Relaxed surfaces of SiOCH2 (Pnma)

Miller indices refer to the conventional cell with roughly a = 4.9 Å, b = 3.1 Å, c = 12.3 Å. A slab's termination, or an adsorbate's site, needn't be the most stable one. Unless it was free, the lattice is the bulk crystal's, which may come from another functional.

A (001) slab (4 C, 8 H, 4 O and 4 Si atoms), relaxed in r2SCAN+rVV10:
20
Lattice="3.1245 0 0 0 4.904 0 0 0 25.6221" pbc="T T F"
H 0.781 1.655 6.867
H 0.781 0.005 7.49
C 0.781 1.06 7.788
Si 2.343 1.404 8.737
O 2.343 2.978 9.178
O 2.343 0.526 10.121
Si 2.343 3.855 10.563
C 0.781 3.496 11.504
H 0.781 2.429 11.758
H 0.781 4.041 12.456
H 2.343 0.863 13.166
H 2.343 2.475 13.864
C 2.343 1.408 14.118
Si 0.781 1.049 15.059
O 0.781 4.378 15.501
O 0.781 1.926 16.444
Si 0.781 3.5 16.885
C 2.343 3.844 17.834
H 2.343 4.9 18.132
H 2.343 3.249 18.755
